Relaxed structures from a DFT study of S substituting for Cu at the (112)[1-10] symmetric tilt grain boundary in θ-CuAl2

They can include metastable forms and reference structures, such as a clean host or a free molecule. Learned potentials proposed many of the starting structures, and made any amorphous part.

A slab (92 Al, 45 Cu and 1 S atoms), relaxed in r2SCAN with the first 26 atoms held:
138
Lattice="8.4873 4.8752 0 0 9.7504 0 0 0 36.73" pbc="T T F"
Al 4.653 9.861 16.33
Cu 5.326 12.283 16.344
Cu 1.134 2.365 16.442
Cu 1.128 7.278 16.404
Cu 5.34 7.372 16.353
Al 7.498 8.501 16.944
Al 7.402 13.268 17.236
Al 3.289 3.054 17.622
Al 3.202 7.982 17.62
Al 0.022 5.878 18.091
Al 8.321 5.877 18.073
Cu 2.542 5.522 18.235
Cu 2.274 10.495 18.33
Al 5.314 6.227 18.544
Cu 5.461 8.673 18.502
Al 5.428 11.358 18.605
Al 1.071 3.484 19.176
Al 1.094 8.432 19.334
Cu 7.394 7.242 19.864
Cu 7.496 12.094 19.878
Cu 3.29 2.313 19.969
Cu 3.291 7.186 19.957
Al 6.75 4.679 20.083
Al 3.899 9.619 20.14
Al 6.899 9.654 20.135
Al 3.986 4.658 20.159
Al 3.206 8.315 6.543
Al 3.2 3.481 6.973
Cu 3.199 6.043 7.18
Al 7.556 6.23 7.543
Al 7.324 11.102 7.537
Al 1.128 4.962 7.656
Al 5.259 4.968 7.689
Cu 1.134 7.436 7.791
Cu 5.27 7.443 7.807
Cu 1.137 2.539 7.918
Cu 5.264 12.294 7.929
Al 1.75 9.945 7.954
Al 4.641 9.95 7.975
Al 7.39 8.648 8.604
Al 7.491 13.518 8.595
Al 3.203 7.394 9.35
Al 3.204 2.401 9.467
Cu 1.094 3.79 10.003
Cu 5.313 3.795 10.023
Al 0.333 6.222 10.02
Al 6.065 6.237 10.044
Cu 1.069 8.616 10.009
Cu 5.325 8.627 10.041
Al 0.316 1.348 10.062
Al 6.085 11.108 10.079
Al 3.202 5.055 10.68
Al 3.195 9.835 10.709
Al 7.441 8.579 11.436
Al 7.439 13.452 11.434
Al 1.839 2.514 12.095
Cu 1.076 4.947 12.101
Cu 5.319 4.962 12.129
Al 1.842 7.389 12.086
Al 4.543 7.404 12.113
Cu 1.066 9.822 12.105
Cu 5.323 9.842 12.145
Al 4.558 12.284 12.12
Al 7.441 6.227 12.746
Al 7.441 11.099 12.754
Al 3.197 4.882 13.523
Al 3.192 9.729 13.519
Al 0.257 3.646 14.149
Cu 1.066 1.269 14.181
Al 6.098 3.705 14.209
Cu 1.062 6.145 14.174
Cu 5.325 6.172 14.212
Al 0.27 8.526 14.161
Al 6.087 8.588 14.226
Cu 5.315 11.037 14.229
Al 3.188 2.527 14.853
Al 3.193 7.406 14.862
Al 7.441 5.948 15.543
Al 7.453 10.95 15.557
Al 1.779 4.774 16.072
Al 1.814 9.68 16.085
Al 4.602 4.947 16.24
Al 1.139 1.103 20.706
Al 1.183 5.893 20.69
Al 5.373 7.304 21.403
Al 5.405 12.129 21.377
Cu 7.499 6.047 22.045
Al 2.467 3.543 22.134
Cu 3.277 6.015 22.125
Al 2.488 8.418 22.129
Al 8.301 8.426 22.096
Cu 3.271 10.907 22.141
Cu 7.551 10.925 22.107
Al 8.309 13.331 22.063
Al 5.386 4.729 22.75
Al 5.403 9.624 22.778
Al 1.142 1.237 23.521
Al 1.165 6.085 23.539
Cu 7.513 4.851 24.121
Al 6.726 12.135 24.149
Al 4.024 2.395 24.238
Cu 3.26 4.812 24.21
Al 4.026 7.269 24.214
Al 6.753 7.27 24.186
Cu 3.277 9.709 24.197
Cu 7.532 9.695 24.176
Al 1.164 8.462 24.818
Al 1.158 3.573 24.912
Al 5.369 4.893 25.561
Al 5.411 9.777 25.611
Al 8.353 6.109 26.203
Al 8.301 10.97 26.236
Cu 7.522 13.346 26.152
Cu 3.245 3.627 26.349
Al 2.534 6.095 26.291
Cu 3.28 8.546 26.291
Cu 7.515 8.511 26.279
Al 2.562 10.974 26.318
Al 5.357 7.238 26.95
Al 5.364 12.159 26.952
Al 1.072 8.57 27.621
Al 1.188 3.599 27.823
Al 6.665 4.948 27.975
Cu 3.294 7.307 28.41
Cu 7.424 7.261 28.406
Cu 7.445 12.124 28.372
Al 3.832 4.911 28.51
Al 7.339 9.68 28.491
Cu 3.341 2.393 28.585
Al 3.369 9.692 28.629
Al 1.197 6.138 28.87
Al 0.964 1.158 29.02
Al 5.41 11.086 29.635
Cu 5.625 3.689 29.668
Al 5.35 8.205 29.708
Al 8.26 13.518 30.175
Al 6.779 5.879 30.482
S 5.658 7.293 31.72

A slab (92 Al and 46 Cu atoms), relaxed in r2SCAN with the first 26 atoms held:
138
Lattice="8.4873 4.8752 0 0 9.7504 0 0 0 36.73" pbc="T T F"
Al 4.653 9.861 16.33
Cu 5.326 12.283 16.344
Cu 1.134 2.365 16.442
Cu 1.128 7.278 16.404
Cu 5.34 7.372 16.353
Al 7.498 8.501 16.944
Al 7.402 13.268 17.236
Al 3.289 3.054 17.622
Al 3.202 7.982 17.62
Al 0.022 5.878 18.091
Al 8.321 5.877 18.073
Cu 2.542 5.522 18.235
Cu 2.274 10.495 18.33
Al 5.314 6.227 18.544
Cu 5.461 8.673 18.502
Al 5.428 11.358 18.605
Al 1.071 3.484 19.176
Al 1.094 8.432 19.334
Cu 7.394 7.242 19.864
Cu 7.496 12.094 19.878
Cu 3.29 2.313 19.969
Cu 3.291 7.186 19.957
Al 6.75 4.679 20.083
Al 3.899 9.619 20.14
Al 6.899 9.654 20.135
Al 3.986 4.658 20.159
Al 3.202 8.317 6.545
Al 3.197 3.482 6.973
Cu 3.195 6.044 7.177
Al 7.551 6.232 7.545
Al 7.32 11.104 7.539
Al 1.126 4.964 7.659
Al 5.254 4.97 7.693
Cu 1.13 7.437 7.792
Cu 5.266 7.445 7.807
Cu 1.134 2.54 7.92
Cu 5.261 12.296 7.93
Al 1.745 9.947 7.956
Al 4.638 9.952 7.978
Al 7.387 8.65 8.605
Al 7.488 13.52 8.595
Al 3.2 7.393 9.35
Al 3.202 2.402 9.469
Cu 1.091 3.791 10.005
Cu 5.311 3.796 10.025
Al 0.331 6.222 10.022
Al 6.063 6.239 10.046
Cu 1.066 8.617 10.01
Cu 5.322 8.628 10.041
Al 0.313 1.348 10.064
Al 6.082 11.11 10.081
Al 3.199 5.057 10.682
Al 3.192 9.835 10.71
Al 7.438 8.581 11.437
Al 7.437 13.453 11.435
Al 1.837 2.515 12.096
Cu 1.073 4.947 12.102
Cu 5.317 4.963 12.131
Al 1.84 7.39 12.088
Al 4.54 7.406 12.114
Cu 1.064 9.822 12.106
Cu 5.319 9.843 12.146
Al 4.557 12.286 12.12
Al 7.439 6.229 12.747
Al 7.439 11.1 12.754
Al 3.195 4.885 13.523
Al 3.19 9.729 13.52
Cu 1.066 1.27 14.181
Al 0.256 3.646 14.15
Al 6.098 3.706 14.21
Cu 1.058 6.146 14.175
Cu 5.325 6.173 14.213
Al 0.271 8.527 14.165
Al 6.085 8.588 14.225
Cu 5.314 11.038 14.23
Al 3.188 2.529 14.852
Al 3.193 7.405 14.863
Al 7.442 5.95 15.543
Al 7.451 10.95 15.559
Al 1.779 4.775 16.071
Al 1.817 9.681 16.084
Al 4.596 4.947 16.239
Al 1.143 1.103 20.709
Al 1.184 5.9 20.694
Al 5.373 7.301 21.392
Al 5.404 12.12 21.383
Cu 7.504 6.048 22.038
Al 2.471 3.536 22.146
Cu 3.276 6.013 22.133
Al 2.503 8.415 22.133
Al 8.302 8.425 22.104
Cu 3.275 10.899 22.149
Cu 7.548 10.918 22.106
Al 8.318 13.324 22.053
Al 5.386 4.738 22.74
Al 5.409 9.612 22.798
Al 1.152 1.235 23.538
Al 1.159 6.064 23.542
Cu 7.521 4.841 24.097
Al 6.714 12.124 24.138
Cu 3.255 4.803 24.222
Al 4.039 7.258 24.239
Al 6.756 7.265 24.192
Cu 3.295 9.696 24.216
Cu 7.531 9.682 24.186
Al 4.011 2.39 24.255
Al 1.171 8.442 24.766
Al 1.161 3.568 24.936
Al 5.369 4.927 25.516
Al 5.428 9.778 25.667
Cu 7.488 13.33 26.133
Al 8.351 6.094 26.195
Al 8.304 10.992 26.222
Al 2.558 6.094 26.348
Cu 3.319 8.489 26.338
Cu 7.527 8.475 26.31
Al 2.578 10.949 26.328
Cu 3.274 3.631 26.378
Al 5.353 7.261 27.09
Al 5.42 12.105 27.073
Al 1.079 8.559 27.436
Al 1.137 3.59 27.822
Al 6.588 4.923 27.884
Al 7.147 9.773 28.365
Cu 3.326 2.356 28.575
Al 3.54 4.835 28.631
Cu 7.44 7.241 28.558
Al 3.476 9.686 28.566
Cu 7.511 12.315 28.603
Al 1.104 6.094 28.789
Cu 3.302 7.298 28.758
Al 1.054 1.134 28.874
Cu 5.399 3.617 29.585
Cu 5.42 6.091 29.648
Al 5.376 11.052 29.897
Al 5.443 8.43 29.956
Al 1.288 8.467 30.074
Al 7.427 4.803 30.402

A slab (92 Al, 45 Cu and 1 S atoms), relaxed in r2SCAN with the first 26 atoms held:
138
Lattice="8.4873 4.8752 0 0 9.7504 0 0 0 36.73" pbc="T T F"
Al 4.653 9.861 16.33
Cu 5.326 12.283 16.344
Cu 1.134 2.365 16.442
Cu 1.128 7.278 16.404
Cu 5.34 7.372 16.353
Al 7.498 8.501 16.944
Al 7.402 13.268 17.236
Al 3.289 3.054 17.622
Al 3.202 7.982 17.62
Al 0.022 5.878 18.091
Al 8.321 5.877 18.073
Cu 2.542 5.522 18.235
Cu 2.274 10.495 18.33
Al 5.314 6.227 18.544
Cu 5.461 8.673 18.502
Al 5.428 11.358 18.605
Al 1.071 3.484 19.176
Al 1.094 8.432 19.334
Cu 7.394 7.242 19.864
Cu 7.496 12.094 19.878
Cu 3.29 2.313 19.969
Cu 3.291 7.186 19.957
Al 6.75 4.679 20.083
Al 3.899 9.619 20.14
Al 6.899 9.654 20.135
Al 3.986 4.658 20.159
S 1.24 1.748 6.31
Al 3.208 8.224 6.559
Al 2.886 3.321 7.172
Cu 3.131 5.943 7.197
Al 7.66 6.388 7.5
Al 7.252 11.187 7.526
Al 5.279 4.959 7.616
Al 1 5.033 7.716
Cu 5.288 7.416 7.783
Cu 1.11 7.481 7.798
Cu 5.139 12.302 7.918
Al 4.618 9.929 7.958
Al 1.836 9.971 7.969
Al 7.524 13.648 8.546
Al 7.314 8.712 8.671
Al 3.178 7.359 9.359
Al 3.258 2.411 9.61
Cu 1.119 3.744 9.859
Cu 5.37 3.811 10.008
Al 0.3 6.242 10.02
Al 6.03 6.239 10.05
Cu 1.073 8.649 10.004
Cu 5.276 8.617 10.041
Al 0.316 1.367 10.062
Al 6.056 11.097 10.071
Al 3.206 5.044 10.676
Al 3.185 9.803 10.752
Al 7.446 8.569 11.418
Al 7.446 13.473 11.421
Al 1.816 2.519 12.07
Cu 1.069 4.936 12.052
Cu 5.311 4.955 12.141
Al 1.832 7.38 12.085
Al 4.534 7.396 12.134
Cu 1.06 9.823 12.112
Al 4.566 12.287 12.13
Cu 5.328 9.832 12.159
Al 7.437 6.227 12.739
Al 7.447 11.099 12.738
Al 3.187 4.885 13.514
Al 3.192 9.726 13.536
Al 0.258 3.651 14.135
Cu 1.069 1.272 14.182
Al 6.108 3.709 14.217
Cu 1.06 6.133 14.164
Cu 5.326 6.166 14.221
Al 0.277 8.522 14.154
Al 6.091 8.586 14.234
Cu 5.315 11.041 14.229
Al 3.188 2.532 14.851
Al 3.191 7.398 14.863
Al 7.445 5.955 15.541
Al 7.459 10.952 15.552
Al 1.777 4.776 16.067
Al 1.811 9.678 16.088
Al 4.599 4.947 16.248
Al 1.144 1.105 20.708
Al 1.186 5.894 20.693
Al 5.377 7.288 21.396
Al 5.404 12.126 21.388
Cu 7.51 6.038 22.043
Al 2.466 3.541 22.136
Cu 3.275 6.015 22.137
Al 2.488 8.415 22.136
Al 8.302 8.424 22.088
Cu 7.551 10.928 22.092
Al 8.312 13.327 22.069
Cu 3.272 10.901 22.159
Al 5.394 4.733 22.742
Al 5.398 9.604 22.742
Al 1.136 1.228 23.541
Al 1.154 6.107 23.552
Cu 7.524 4.834 24.134
Cu 3.243 4.809 24.218
Al 6.741 7.261 24.151
Cu 3.244 9.688 24.222
Cu 7.527 9.705 24.153
Al 6.743 12.14 24.152
Al 4.002 2.393 24.257
Al 4.001 7.265 24.252
Al 1.145 3.568 24.911
Al 1.146 8.449 24.908
Al 5.358 4.915 25.489
Al 5.36 9.792 25.487
Al 8.349 6.103 26.237
Cu 7.502 8.458 26.222
Al 8.345 10.979 26.249
Cu 7.503 13.339 26.211
Cu 3.228 3.636 26.362
Al 2.527 6.092 26.351
Cu 3.234 8.512 26.361
Al 2.532 10.966 26.357
Al 5.308 7.289 26.993
Al 5.308 12.171 26.993
Al 1.04 3.642 27.788
Al 1.041 8.517 27.777
Al 6.478 5 27.85
Al 6.463 9.873 27.852
Cu 7.357 7.351 28.542
Cu 7.358 12.225 28.537
Cu 3.259 2.386 28.598
Al 3.439 4.826 28.608
Cu 3.257 7.261 28.594
Al 3.434 9.699 28.619
Al 1.007 1.215 28.956
Al 1.01 6.094 28.959
Cu 5.366 3.725 29.613
Cu 5.364 8.599 29.62
Al 5.341 6.227 29.936
Al 5.339 11.104 29.942
Al 7.644 4.578 30.191
Al 7.64 9.467 30.189

A slab (92 Al, 45 Cu and 1 S atoms), relaxed in r2SCAN with the first 26 atoms held:
138
Lattice="8.4873 4.8752 0 0 9.7504 0 0 0 36.73" pbc="T T F"
Al 4.653 9.861 16.33
Cu 5.326 12.283 16.344
Cu 1.134 2.365 16.442
Cu 1.128 7.278 16.404
Cu 5.34 7.372 16.353
Al 7.498 8.501 16.944
Al 7.402 13.268 17.236
Al 3.289 3.054 17.622
Al 3.202 7.982 17.62
Al 0.022 5.878 18.091
Al 8.321 5.877 18.073
Cu 2.542 5.522 18.235
Cu 2.274 10.495 18.33
Al 5.314 6.227 18.544
Cu 5.461 8.673 18.502
Al 5.428 11.358 18.605
Al 1.071 3.484 19.176
Al 1.094 8.432 19.334
Cu 7.394 7.242 19.864
Cu 7.496 12.094 19.878
Cu 3.29 2.313 19.969
Cu 3.291 7.186 19.957
Al 6.75 4.679 20.083
Al 3.899 9.619 20.14
Al 6.899 9.654 20.135
Al 3.986 4.658 20.159
Al 3.206 8.313 6.547
Al 3.2 3.48 6.98
Cu 3.198 6.041 7.183
Al 7.556 6.229 7.547
Al 7.323 11.101 7.539
Al 1.127 4.961 7.659
Al 5.259 4.967 7.694
Cu 1.133 7.434 7.794
Cu 5.27 7.441 7.808
Cu 1.137 2.538 7.922
Cu 5.264 12.293 7.933
Al 1.753 9.945 7.96
Al 4.642 9.948 7.979
Al 7.391 8.648 8.605
Al 7.491 13.517 8.597
Al 3.204 7.392 9.353
Al 3.204 2.398 9.473
Cu 1.093 3.788 10.007
Cu 5.312 3.794 10.027
Al 0.333 6.22 10.024
Al 6.064 6.236 10.048
Cu 1.068 8.614 10.012
Cu 5.326 8.625 10.043
Al 0.315 1.346 10.065
Al 6.085 11.108 10.082
Al 3.202 5.055 10.682
Al 3.194 9.831 10.712
Al 7.441 8.58 11.438
Al 7.438 13.452 11.437
Al 1.838 2.513 12.098
Cu 1.076 4.946 12.103
Cu 5.318 4.961 12.132
Al 1.841 7.388 12.089
Al 4.541 7.403 12.114
Cu 1.065 9.82 12.107
Cu 5.322 9.841 12.148
Al 4.558 12.283 12.121
Al 7.44 6.227 12.747
Al 7.441 11.098 12.754
Al 3.196 4.883 13.524
Al 3.191 9.728 13.52
Cu 1.065 1.269 14.182
Al 0.256 3.646 14.151
Al 6.098 3.705 14.21
Cu 1.059 6.144 14.175
Cu 5.325 6.172 14.214
Al 0.272 8.527 14.166
Al 6.088 8.587 14.227
Cu 5.316 11.037 14.23
Al 3.188 2.525 14.852
Al 3.193 7.405 14.863
Al 7.442 5.949 15.544
Al 7.452 10.953 15.56
Al 1.782 4.774 16.07
Al 1.822 9.682 16.082
Al 4.599 4.947 16.242
Al 1.143 1.105 20.71
Al 1.182 5.896 20.7
Al 5.378 7.282 21.388
Al 5.401 12.128 21.379
Cu 7.508 6.034 22.049
Al 2.46 3.548 22.129
Cu 3.276 6.022 22.141
Al 2.488 8.424 22.141
Al 8.299 8.427 22.096
Cu 3.267 10.907 22.149
Cu 7.55 10.931 22.103
Al 8.313 13.331 22.059
Al 5.385 4.737 22.748
Al 5.403 9.6 22.704
Al 1.134 1.247 23.544
Al 1.155 6.122 23.562
Cu 7.52 4.839 24.136
Al 4.002 2.418 24.228
Cu 3.23 4.82 24.218
Al 4.01 7.289 24.243
Al 6.746 7.276 24.157
Cu 3.251 9.713 24.224
Cu 7.548 9.707 24.18
Al 6.753 12.158 24.151
Al 1.122 3.569 24.936
Al 1.184 8.47 24.897
Al 5.399 9.957 25.366
Al 5.368 4.787 25.519
Al 8.334 6.143 26.223
Cu 7.539 13.343 26.198
Cu 3.224 3.617 26.348
Al 2.436 6.139 26.275
Cu 7.433 8.516 26.301
Cu 3.385 8.638 26.418
Al 8.158 10.946 26.379
Al 2.529 10.993 26.389
Al 5.314 7.077 26.811
Al 5.358 12.208 27.055
Al 1.073 8.649 27.675
Al 1.075 3.636 27.782
Al 5.668 9.5 27.842
Al 6.62 4.989 27.926
Al 3.599 4.864 28.444
Cu 3.2 7.282 28.426
Cu 7.297 7.389 28.518
Cu 7.423 12.355 28.571
Cu 3.261 2.424 28.673
Al 1.08 6.17 28.753
Al 0.959 1.264 29.025
Al 3.289 9.712 29.083
Al 7.577 9.626 29.644
Cu 5.43 3.918 29.704
Al 5.268 6.613 29.786
Al 5.441 11.268 29.8
Al 7.441 5.186 30.456
S 3.64 8.017 30.629

A slab (92 Al, 45 Cu and 1 S atoms), relaxed in r2SCAN with the first 26 atoms held:
138
Lattice="8.4873 4.8752 0 0 9.7504 0 0 0 36.73" pbc="T T F"
Al 4.653 9.861 16.33
Cu 5.326 12.283 16.344
Cu 1.134 2.365 16.442
Cu 1.128 7.278 16.404
Cu 5.34 7.372 16.353
Al 7.498 8.501 16.944
Al 7.402 13.268 17.236
Al 3.289 3.054 17.622
Al 3.202 7.982 17.62
Al 0.022 5.878 18.091
Al 8.321 5.877 18.073
Cu 2.542 5.522 18.235
Cu 2.274 10.495 18.33
Al 5.314 6.227 18.544
Cu 5.461 8.673 18.502
Al 5.428 11.358 18.605
Al 1.071 3.484 19.176
Al 1.094 8.432 19.334
Cu 7.394 7.242 19.864
Cu 7.496 12.094 19.878
Cu 3.29 2.313 19.969
Cu 3.291 7.186 19.957
Al 6.75 4.679 20.083
Al 3.899 9.619 20.14
Al 6.899 9.654 20.135
Al 3.986 4.658 20.159
S 5.113 6.676 6.155
Cu 2.972 5.891 6.803
Al 3.043 3.332 6.942
Al 3.374 8.247 6.858
Al 7.218 6.305 7.479
Al 0.985 4.918 7.581
Al 7.208 11.11 7.573
Cu 1.146 7.387 7.734
Al 1.306 9.884 7.659
Cu 0.932 2.495 7.843
Cu 5.188 12.4 7.95
Al 4.832 5.08 8.033
Al 4.466 10.12 8.155
Al 7.375 13.595 8.521
Al 7.327 8.649 8.694
Al 3.202 7.29 9.418
Al 3.177 2.436 9.521
Cu 1.096 3.776 9.942
Cu 1.045 8.623 9.91
Al 0.315 1.327 10.03
Al 0.318 6.204 9.965
Cu 5.274 8.629 10.025
Cu 5.314 3.755 10.121
Al 6.063 6.279 10.102
Al 6.102 11.115 10.128
Al 3.209 4.996 10.743
Al 3.175 9.822 10.708
Al 7.426 8.571 11.44
Al 7.453 13.468 11.4
Al 1.811 7.375 12.042
Al 1.811 2.505 12.08
Cu 1.055 4.93 12.082
Al 4.54 7.407 12.133
Cu 1.073 9.799 12.073
Cu 5.321 4.97 12.165
Cu 5.311 9.837 12.159
Al 4.531 12.281 12.178
Al 7.449 6.214 12.739
Al 7.435 11.107 12.749
Al 3.187 4.875 13.543
Al 3.185 9.737 13.524
Al 0.252 3.643 14.149
Al 0.276 8.526 14.138
Cu 1.068 1.26 14.167
Al 6.104 3.705 14.224
Cu 1.065 6.143 14.156
Cu 5.325 6.174 14.23
Al 6.088 8.588 14.236
Cu 5.317 11.035 14.24
Al 3.184 2.523 14.86
Al 3.191 7.409 14.857
Al 7.451 5.957 15.539
Al 7.458 10.947 15.555
Al 1.782 4.773 16.065
Al 1.81 9.677 16.084
Al 4.604 4.943 16.25
Al 1.143 1.105 20.705
Al 1.184 5.892 20.691
Al 5.377 7.288 21.393
Al 5.403 12.125 21.384
Cu 7.509 6.038 22.042
Al 2.463 3.541 22.135
Cu 3.274 6.016 22.135
Al 2.486 8.416 22.135
Al 8.301 8.424 22.09
Cu 7.55 10.929 22.092
Al 8.31 13.326 22.07
Cu 3.271 10.902 22.158
Al 5.394 4.734 22.739
Al 5.397 9.606 22.739
Al 1.134 1.229 23.54
Al 1.152 6.106 23.55
Cu 7.522 4.834 24.133
Cu 3.242 4.811 24.215
Al 6.74 7.261 24.15
Cu 3.242 9.689 24.219
Cu 7.524 9.705 24.151
Al 6.74 12.14 24.152
Al 4 2.394 24.257
Al 3.999 7.267 24.251
Al 1.143 3.57 24.908
Al 1.144 8.448 24.906
Al 5.358 4.917 25.486
Al 5.357 9.794 25.485
Al 8.345 6.104 26.236
Cu 7.499 8.459 26.221
Al 8.342 10.979 26.244
Cu 7.501 13.339 26.212
Al 2.524 6.093 26.35
Cu 3.226 3.638 26.359
Cu 3.231 8.513 26.359
Al 2.528 10.967 26.354
Al 5.306 7.291 26.989
Al 5.305 12.173 26.991
Al 1.039 3.643 27.782
Al 6.474 5.002 27.848
Al 1.038 8.518 27.777
Al 6.46 9.877 27.85
Cu 7.353 7.355 28.54
Cu 7.353 12.226 28.538
Cu 3.256 2.387 28.595
Al 3.434 4.827 28.607
Cu 3.256 7.263 28.591
Al 3.428 9.701 28.616
Al 1.003 1.217 28.953
Al 1.006 6.094 28.952
Cu 5.361 3.724 29.608
Cu 5.359 8.601 29.615
Al 5.337 6.229 29.932
Al 5.331 11.105 29.94
Al 7.637 4.583 30.19
Al 7.632 9.476 30.191
